Relaxed point defects in Hf2TiN (Immm)

Each is one defect in a periodic cell, named by the atoms that it adds and removes. Nearby atoms may have rearranged, and its site needn't be the most stable one. Unless it was free, the lattice is the bulk crystal's, which may come from another functional.

One interstitial Ni atom (Hf32N16NiTi16), relaxed in r2SCAN with the lattice free:
65
Lattice="6.5327 8.2064 0.0312 6.5327 -8.2064 0.0312 6.4851 0 -9.7754" pbc="T T T"
N 9.699 -2.038 -9.749
Ti 9.714 0.021 -9.748
Ti 16.247 4.109 -9.717
Hf 11.245 6.168 -8.445
Hf 11.357 -6.141 -8.25
Hf 14.621 -2.038 -8.26
Hf 8.092 2.121 -8.277
Hf 11.357 2.065 -8.25
Hf 8.086 -2.038 -8.222
Hf 11.339 -2.038 -8.23
Hf 14.625 2.009 -8.245
Ni 6.01 -2.038 -6.518
Hf 9.783 -4.113 -6.39
Hf 13.041 -4.099 -6.37
Hf 9.783 0.037 -6.39
Hf 13.041 0.023 -6.37
Hf 9.859 4.224 -6.356
Hf 16.391 -0.094 -6.324
Hf 6.554 0.262 -6.349
Hf 13.087 3.868 -6.318
N 8.147 -4.115 -4.863
N 11.412 -4.081 -4.861
Ti 8.135 -2.038 -4.935
N 8.147 0.038 -4.863
N 11.412 0.005 -4.861
N 14.692 -0.001 -4.867
N 8.159 4.131 -4.899
Ti 8.2 -6.177 -4.826
Ti 11.377 -6.12 -4.821
Ti 11.415 -2.038 -4.85
Ti 14.665 -2.038 -4.814
N 4.886 0.057 -4.794
Ti 11.377 2.044 -4.821
Ti 8.2 2.101 -4.826
N 11.419 4.073 -4.763
Ti 4.854 -2.038 -4.599
Hf 9.771 -4.089 -3.353
Hf 9.771 0.013 -3.353
Hf 6.514 4.116 -3.36
Hf 6.528 -4.144 -3.321
Hf 3.212 0.026 -3.325
Hf 13.047 0.014 -3.328
Hf 6.528 0.067 -3.321
Hf 9.744 4.105 -3.294
Hf 11.413 -2.038 -1.568
Hf 8.138 -6.157 -1.5
Hf 4.852 -2.038 -1.485
Hf 8.073 -2.038 -1.54
Hf 11.397 2.037 -1.477
Hf 4.864 2.094 -1.508
Hf 8.138 2.081 -1.5
Hf 8.135 6.168 -1.491
N 9.703 -2.038 -0.098
N 6.504 -6.138 0.011
Ti 6.482 -4.091 0.009
Ti 9.736 -4.088 -0.04
N 6.491 -2.038 0.032
Ti 6.482 0.015 0.009
Ti 9.736 0.012 -0.04
Ti 13.031 0.019 0.042
N 3.238 2.075 0.012
N 6.504 2.062 0.011
N 9.771 2.055 0.043
Ti 6.498 4.111 0.011
N 6.502 6.168 0
